Relaxed structures: R-3m TlBiS2(01-12) on I-42m Cu2CdSnTe4(101)

4 cells of TlBiS2(01-12) on 3 of Cu2CdSnTe4(101), with [01-1-1] along [11-1]; the film is strained by +3.7% and −1.9% in the plane and −0.9% along its normal. The learned potential PET-MAD placed the film on the substrate, for up to three pairs of terminations. DFT then relaxed up to 6 Å on each side of the interface, with the rest of the substrate held and the rest of the film rigid, and the same atoms of each slab alone.

The interface (28 Bi, 12 Cd, 24 Cu, 56 S, 12 Sn, 48 Te and 28 Tl atoms), relaxed in r2SCAN+rVV10:
208
Lattice="-3.1068 6.9127 0 -15.5341 -6.9127 0 0 0 60.48" pbc="T T F"
Te -16.591 0.391 7.501
Te -10.377 0.391 7.501
Te -4.164 0.392 7.501
Cu -12.146 -1.012 8.367
Cu -5.933 -1.012 8.367
Cu -2.826 5.901 8.367
Cd -14.93 -4.82 9.061
Cd -11.823 2.093 9.061
Cd -5.61 2.093 9.061
Te -14.12 -2.07 9.369
Te -7.907 -2.07 9.369
Te -4.8 4.843 9.369
Cu -15.758 -0.042 9.896
Cu -9.545 -0.042 9.896
Cu -3.331 -0.042 9.896
Te -14.024 1.739 10.802
Te -7.81 1.739 10.802
Te -1.597 1.739 10.802
Sn -12.402 -2.861 11.422
Sn -9.295 4.052 11.422
Sn -3.082 4.052 11.422
Te -17.108 -0.603 12.023
Te -10.894 -0.603 12.023
Te -4.681 -0.602 12.023
Cu -15.534 -5.62 12.805
Cu -12.427 1.293 12.805
Cu -6.214 1.293 12.805
Te -13.968 -3.736 13.582
Te -10.861 3.177 13.582
Te -4.648 3.177 13.582
Cd -15.534 -1.465 14.193
Cd -9.32 -1.465 14.193
Cd -6.214 5.447 14.193
Te -13.968 0.805 14.803
Te -7.754 0.805 14.803
Te -1.541 0.805 14.803
Cu -12.427 -4.223 15.581
Cu -9.32 2.689 15.581
Cu -3.107 2.689 15.581
Te -17.1 -2.328 16.38
Te -10.886 -2.328 16.38
Te -7.78 4.585 16.38
Sn -12.427 -0.069 16.968
Sn -6.214 -0.069 16.968
Sn -3.107 6.844 16.968
Te -13.993 -4.722 17.556
Te -10.886 2.19 17.556
Te -4.673 2.19 17.556
Cu -15.534 -2.827 18.356
Cu -9.32 -2.827 18.356
Cu -6.214 4.086 18.356
Te -13.968 -0.943 19.133
Te -7.754 -0.943 19.133
Te -4.648 5.97 19.133
Cd -15.534 1.327 19.744
Cd -9.32 1.327 19.744
Cd -3.107 1.327 19.744
Te -17.075 -3.315 20.354
Te -10.861 -3.315 20.354
Te -7.754 3.598 20.354
Cu -12.427 -1.431 21.131
Cu -6.214 -1.431 21.131
Cu -3.107 5.482 21.131
Te -17.1 0.465 21.931
Te -10.886 0.465 21.931
Te -4.673 0.465 21.931
Sn -15.534 -4.189 22.519
Sn -12.427 2.724 22.519
Sn -6.214 2.724 22.519
Te -13.993 -1.93 23.107
Te -7.78 -1.93 23.107
Te -4.673 4.983 23.107
Cu -15.546 -0.047 23.868
Cu -9.295 -0.014 23.942
Cu -3.107 -0.043 23.904
Te -14.148 1.968 24.598
Te -1.528 1.856 24.658
Te -7.657 1.811 24.791
Cd -3.146 4.061 25.246
Cd -9.399 4.028 25.332
Cd -12.442 -2.577 25.445
Te -17.285 -0.418 25.714
Te -4.552 -0.73 25.896
Te -10.81 -0.341 26.014
Cu -12.467 1.53 26.462
Cu -15.544 -5.385 26.734
Cu -5.93 1.322 26.671
Te -8.112 -3.359 27.371
Te -4.21 3.004 27.602
Te -14.053 -3.515 27.722
Sn -15.749 -1.307 27.778
Sn -5.9 5.162 27.855
Te -14.282 1.077 28.155
Sn -9.529 -1.161 28.488
Te -1.733 0.748 28.536
Te -6.918 0.161 28.834
S -17.158 -1.263 29.798
S -9.969 2.052 30.022
S -6.618 4.378 30.137
S -13.481 0.115 30.25
Tl -15.09 -5.472 30.738
Tl -4.101 0.149 30.807
Bi -7.627 1.98 31.133
Tl -7.682 -2.337 31.221
Tl -11.485 -4.087 31.271
Bi -3.868 3.968 31.491
Bi -15.216 -1.59 31.629
Bi -10.976 0.231 31.556
S -17.042 -3.292 32.943
S -16.036 0.436 33.026
S -5.029 2.15 32.999
S -8.768 0.195 33.146
S -12.153 2.194 33.074
S -4.499 5.919 33.061
S -8.445 4.137 33.225
S -12.747 -1.667 33.273
Tl -2.533 1.395 34.745
Bi -9.777 2.298 34.745
Bi -6.113 3.997 34.727
Tl -14.114 -3.877 34.76
Tl -10.169 -2.137 34.776
Bi -17.693 -1.258 34.8
Tl -6.252 -0.345 34.751
Bi -13.624 0.41 34.763
S -15.253 -1.339 36.337
S -11.369 0.389 36.337
S -7.486 2.118 36.337
S -3.602 3.846 36.337
S -15.426 -6.1 36.548
S -11.543 -4.372 36.548
S -7.659 -2.644 36.548
S -3.776 -0.916 36.548
Tl -16.527 -3.664 38.121
Tl -12.644 -1.936 38.121
Tl -8.76 -0.208 38.121
Bi -16.14 0.656 38.118
Tl -4.876 1.52 38.121
Bi -12.257 2.384 38.118
Bi -8.373 4.112 38.118
Bi -4.49 5.84 38.118
S -17.633 -1.228 39.688
S -13.749 0.5 39.688
S -9.866 2.228 39.688
S -5.982 3.956 39.688
S -13.922 -4.262 39.899
S -10.039 -2.534 39.899
S -6.155 -0.805 39.899
S -2.272 0.923 39.899
Bi -15.413 -6.147 41.469
Bi -11.53 -4.418 41.469
Bi -7.646 -2.69 41.469
Tl -15.023 -1.826 41.472
Bi -3.763 -0.962 41.469
Tl -11.14 -0.098 41.472
Tl -7.256 1.631 41.472
Tl -3.373 3.359 41.472
S -16.129 0.61 43.039
S -12.245 2.338 43.039
S -8.362 4.066 43.039
S -4.478 5.795 43.039
S -16.302 -4.152 43.25
S -12.418 -2.423 43.25
S -8.535 -0.695 43.25
S -4.651 1.033 43.25
Bi -13.909 -4.308 44.82
Bi -10.026 -2.58 44.82
Tl -17.403 -1.716 44.823
Bi -6.142 -0.852 44.82
Tl -13.519 0.013 44.823
Bi -2.259 0.877 44.82
Tl -9.636 1.741 44.823
Tl -5.752 3.469 44.823
S -15.402 -6.192 46.39
S -11.518 -4.464 46.39
S -7.635 -2.736 46.39
S -3.751 -1.008 46.39
S -14.798 -2.313 46.601
S -10.915 -0.585 46.601
S -7.031 1.143 46.601
S -3.148 2.872 46.601
Bi -16.354 -4.05 48.182
Bi -12.471 -2.321 48.182
Bi -8.587 -0.593 48.182
Tl -15.935 0.209 48.218
Bi -4.703 1.135 48.182
Tl -12.052 1.937 48.218
Tl -8.168 3.665 48.218
Tl -4.285 5.393 48.218
S -17.229 -2.1 49.754
S -13.346 -0.372 49.754
S -9.462 1.356 49.754
S -5.579 3.085 49.754
S -13.966 -4.186 49.955
S -10.083 -2.458 49.955
S -6.199 -0.73 49.955
S -2.316 0.998 49.955
Bi -14.803 -2.276 51.54
Bi -10.919 -0.548 51.54
Bi -7.036 1.181 51.54
Bi -3.152 2.909 51.54
Tl -15.336 -6.33 51.821
Tl -11.452 -4.601 51.821
Tl -7.569 -2.873 51.821
Tl -3.685 -1.145 51.821
S -16.388 -3.967 52.965
S -12.504 -2.239 52.965
S -8.621 -0.511 52.965
S -4.737 1.217 52.965

The strained slab of R-3m TlBiS2(01-12) alone (28 Bi, 56 S and 28 Tl atoms), relaxed in r2SCAN+rVV10:
112
Lattice="-3.1068 6.9127 0 -15.5341 -6.9127 0 0 0 36" pbc="T T F"
S -17.558 -1.377 6.525
S -13.674 0.352 6.524
S -9.79 2.081 6.524
S -5.906 3.808 6.523
Tl -15.502 -5.963 7.694
Tl -11.621 -4.234 7.69
Tl -7.735 -2.506 7.693
Tl -3.851 -0.778 7.691
Bi -15.291 -1.403 7.929
Bi -11.407 0.326 7.928
Bi -7.523 2.054 7.929
Bi -3.641 3.781 7.928
S -16.084 0.533 9.523
S -12.201 2.261 9.523
S -8.317 3.99 9.524
S -4.433 5.717 9.524
S -16.683 -3.268 9.718
S -12.799 -1.539 9.718
S -8.916 0.189 9.717
S -5.033 1.916 9.719
Tl -14.102 -3.865 11.256
Tl -10.219 -2.136 11.257
Bi -17.574 -1.321 11.296
Tl -6.336 -0.409 11.257
Bi -13.691 0.407 11.295
Tl -2.451 1.319 11.256
Bi -9.807 2.135 11.295
Bi -5.923 3.863 11.296
S -15.241 -1.333 12.867
S -11.358 0.396 12.867
S -7.474 2.124 12.867
S -3.591 3.852 12.867
S -15.414 -6.094 13.078
S -11.531 -4.366 13.078
S -7.647 -2.638 13.078
S -3.764 -0.91 13.078
Bi -16.129 0.662 14.649
Bi -12.245 2.39 14.649
Bi -8.361 4.118 14.649
Bi -4.478 5.847 14.649
Tl -16.515 -3.658 14.651
Tl -12.632 -1.93 14.651
Tl -8.748 -0.202 14.651
Tl -4.865 1.526 14.651
S -17.621 -1.222 16.218
S -13.737 0.506 16.218
S -9.854 2.234 16.218
S -5.97 3.962 16.218
S -13.911 -4.256 16.429
S -10.027 -2.527 16.429
S -6.144 -0.799 16.429
S -2.26 0.929 16.429
Bi -15.401 -6.14 18
Bi -11.518 -4.412 18
Bi -7.634 -2.684 18
Tl -15.012 -1.82 18.002
Bi -3.751 -0.956 18
Tl -11.128 -0.092 18.002
Tl -7.244 1.637 18.002
Tl -3.361 3.365 18.002
S -16.117 0.616 19.569
S -12.234 2.344 19.569
S -8.35 4.073 19.569
S -4.467 5.801 19.569
S -16.29 -4.145 19.78
S -12.407 -2.417 19.78
S -8.523 -0.689 19.78
S -4.64 1.039 19.78
Bi -13.898 -4.302 21.35
Bi -10.014 -2.574 21.35
Tl -17.391 -1.709 21.353
Bi -6.131 -0.846 21.35
Tl -13.508 0.019 21.353
Bi -2.247 0.883 21.35
Tl -9.624 1.747 21.353
Tl -5.741 3.475 21.353
S -15.39 -6.186 22.92
S -11.506 -4.458 22.92
S -7.623 -2.73 22.92
S -3.739 -1.002 22.92
S -14.786 -2.307 23.131
S -10.903 -0.579 23.131
S -7.019 1.15 23.131
S -3.136 2.878 23.131
Bi -16.342 -4.043 24.713
Bi -12.459 -2.315 24.713
Bi -8.575 -0.587 24.713
Tl -15.924 0.215 24.748
Bi -4.692 1.141 24.713
Tl -12.04 1.943 24.748
Tl -8.157 3.671 24.748
Tl -4.273 5.4 24.748
S -17.218 -2.094 26.285
S -13.334 -0.366 26.285
S -9.45 1.362 26.285
S -5.567 3.091 26.285
S -13.954 -4.18 26.485
S -10.071 -2.452 26.485
S -6.187 -0.724 26.485
S -2.304 1.005 26.485
Bi -14.791 -2.269 28.07
Bi -10.907 -0.541 28.07
Bi -7.024 1.187 28.07
Bi -3.14 2.915 28.07
Tl -15.324 -6.323 28.352
Tl -11.441 -4.595 28.352
Tl -7.557 -2.867 28.352
Tl -3.674 -1.139 28.352
S -16.376 -3.961 29.496
S -12.493 -2.233 29.496
S -8.609 -0.505 29.496
S -4.726 1.223 29.496

The interface (28 Bi, 12 Cd, 24 Cu, 56 S, 12 Sn, 48 Te and 28 Tl atoms), relaxed in r2SCAN+rVV10:
208
Lattice="-3.1068 6.9127 0 -15.5341 -6.9127 0 0 0 60.48" pbc="T T F"
Te -14.167 1.602 7.674
Te -7.953 1.602 7.674
Te -1.739 1.602 7.674
Te -16.925 -0.625 8.499
Te -10.712 -0.625 8.499
Te -4.498 -0.625 8.499
Sn -12.024 -3.057 8.74
Sn -8.917 3.855 8.74
Sn -2.703 3.856 8.74
Cu -15.467 -5.799 9.496
Cu -12.36 1.114 9.496
Cu -6.146 1.114 9.496
Te -14.102 -3.772 10.404
Te -10.995 3.14 10.404
Te -4.781 3.14 10.404
Cd -15.598 -1.401 10.905
Cd -9.384 -1.401 10.905
Cd -3.17 -1.401 10.905
Te -13.925 0.783 11.543
Te -7.711 0.783 11.543
Te -1.497 0.783 11.543
Cu -12.417 -4.242 12.317
Cu -9.31 2.671 12.317
Cu -3.096 2.671 12.317
Te -17.1 -2.328 13.141
Te -10.886 -2.328 13.141
Te -7.78 4.585 13.141
Sn -12.427 -0.069 13.73
Sn -6.214 -0.069 13.73
Sn -3.107 6.844 13.73
Te -13.993 -4.722 14.318
Te -10.886 2.19 14.318
Te -4.673 2.19 14.318
Cu -15.534 -2.827 15.117
Cu -9.32 -2.827 15.117
Cu -6.214 4.086 15.117
Te -13.968 -0.943 15.894
Te -7.754 -0.943 15.894
Te -4.648 5.97 15.894
Cd -15.534 1.327 16.505
Cd -9.32 1.327 16.505
Cd -3.107 1.327 16.505
Te -17.075 -3.315 17.116
Te -10.861 -3.315 17.116
Te -7.754 3.598 17.116
Cu -12.427 -1.431 17.893
Cu -6.214 -1.431 17.893
Cu -3.107 5.482 17.893
Te -17.1 0.465 18.692
Te -10.886 0.465 18.692
Te -4.673 0.465 18.692
Sn -15.534 -4.189 19.28
Sn -12.427 2.724 19.28
Sn -6.214 2.724 19.28
Te -13.993 -1.93 19.869
Te -7.78 -1.93 19.869
Te -4.673 4.983 19.869
Cu -15.534 -0.034 20.668
Cu -9.32 -0.034 20.668
Cu -3.107 -0.034 20.668
Te -13.968 1.85 21.445
Te -7.754 1.85 21.445
Te -1.541 1.85 21.445
Cd -12.427 -2.793 22.056
Cd -9.32 4.12 22.056
Cd -3.107 4.12 22.056
Te -17.075 -0.522 22.666
Te -10.861 -0.522 22.666
Te -4.648 -0.522 22.666
Cu -15.534 -5.551 23.443
Cu -12.427 1.362 23.443
Cu -6.214 1.362 23.443
Te -10.821 3.184 24.219
Te -13.921 -3.721 24.266
Te -4.677 3.253 24.264
Sn -9.186 -1.42 24.678
Sn -15.485 -1.468 24.762
Sn -6.238 5.503 24.857
Te -14.009 0.828 25.44
Te -7.811 0.9 25.387
Te -1.618 0.88 25.537
Cu -12.375 -4.095 26.276
Cu -9.432 2.679 26.335
Cu -3.314 2.694 26.378
Te -17.201 -2.226 26.842
Te -10.556 -2.363 26.864
Te -4.93 -2.115 26.865
Cd -11.866 0.083 27.047
Cd -15.372 -6.647 27.643
Cd -6.333 0.299 27.707
Cu -15.366 -3.263 28.052
Te -13.485 -4.702 28.527
Te -4.808 2.536 28.537
Cu -8.683 -2.857 28.629
Te -10.469 1.855 28.568
Cu -6.234 4.605 28.669
S -7.225 -1.315 29.583
S -3.199 -0.357 29.743
S -3.008 6.076 29.946
S -10.681 -2.997 30.014
Tl -15.798 -0.83 30.304
Tl -8.293 3.45 30.464
Bi -1.333 1.182 30.957
Tl -12.71 1.485 31.08
Bi -5.301 0.448 31.236
Bi -9.316 -1.119 31.332
Bi -12.992 -2.979 31.392
Tl -4.935 4.438 31.446
S -3.591 1.995 32.607
S -15.612 -3.046 32.698
S -12.358 -5.045 32.835
S -8.407 -3.111 32.809
S -4.652 -1.555 32.918
S -11.798 -1.168 33.005
S -7.751 0.702 32.955
S -0.612 -0.011 33.148
Bi -14.691 -4.886 34.485
Bi -6.885 -1.374 34.513
Tl -14.427 -0.671 34.496
Tl -10.367 1.235 34.518
Tl -6.446 2.882 34.525
Tl -2.494 4.439 34.456
Bi -10.761 -3.163 34.64
Bi -2.977 0.22 34.625
S -13.177 -3.097 36.13
S -9.293 -1.369 36.13
S -5.41 0.36 36.13
S -1.526 2.088 36.13
S -16.887 -0.063 36.341
S -13.004 1.665 36.341
S -9.12 3.393 36.341
S -5.237 5.121 36.341
Bi -12.29 -5.091 37.911
Bi -8.406 -3.363 37.911
Tl -15.786 -2.499 37.914
Bi -4.523 -1.635 37.911
Tl -11.903 -0.771 37.914
Bi -0.639 0.093 37.911
Tl -8.019 0.957 37.914
Tl -4.136 2.685 37.914
S -14.681 -4.935 39.481
S -10.797 -3.207 39.481
S -6.914 -1.479 39.481
S -3.03 0.249 39.481
S -14.508 -0.174 39.692
S -10.624 1.555 39.692
S -6.741 3.283 39.692
S -2.857 5.011 39.692
Tl -13.407 -2.61 41.265
Tl -9.523 -0.881 41.265
Bi -16.9 -0.017 41.262
Tl -5.64 0.847 41.265
Bi -13.017 1.711 41.262
Tl -1.756 2.575 41.265
Bi -9.133 3.439 41.262
Bi -5.25 5.168 41.262
S -12.301 -5.045 42.832
S -8.418 -3.317 42.832
S -4.534 -1.589 42.832
S -0.65 0.139 42.832
S -16.011 -2.012 43.043
S -12.128 -0.284 43.043
S -8.244 1.444 43.043
S -4.361 3.172 43.043
Tl -14.911 -4.448 44.616
Tl -11.027 -2.72 44.616
Tl -7.143 -0.992 44.616
Bi -14.521 -0.127 44.613
Tl -3.26 0.736 44.616
Bi -10.637 1.601 44.613
Bi -6.754 3.329 44.613
Bi -2.87 5.057 44.613
S -16.912 0.029 46.183
S -13.028 1.757 46.183
S -9.145 3.485 46.183
S -5.261 5.213 46.183
S -13.632 -2.122 46.394
S -9.748 -0.394 46.394
S -5.865 1.334 46.394
S -1.981 3.062 46.394
Tl -12.495 -4.644 48.011
Tl -8.611 -2.916 48.011
Bi -15.959 -2.114 47.975
Tl -4.728 -1.188 48.011
Bi -12.076 -0.386 47.975
Tl -0.844 0.54 48.011
Bi -8.192 1.342 47.975
Bi -4.309 3.071 47.975
S -15.084 -4.064 49.547
S -11.201 -2.335 49.547
S -7.317 -0.607 49.547
S -3.434 1.121 49.547
S -14.464 -0.249 49.748
S -10.58 1.479 49.748
S -6.697 3.207 49.748
S -2.813 4.935 49.748
Bi -13.627 -2.16 51.333
Bi -9.744 -0.431 51.333
Bi -5.86 1.297 51.333
Bi -1.977 3.025 51.333
Tl -16.978 0.166 51.614
Tl -13.094 1.894 51.614
Tl -9.21 3.622 51.614
Tl -5.327 5.35 51.614
S -15.925 -2.196 52.758
S -12.042 -0.468 52.758
S -8.158 1.26 52.758
S -4.275 2.988 52.758
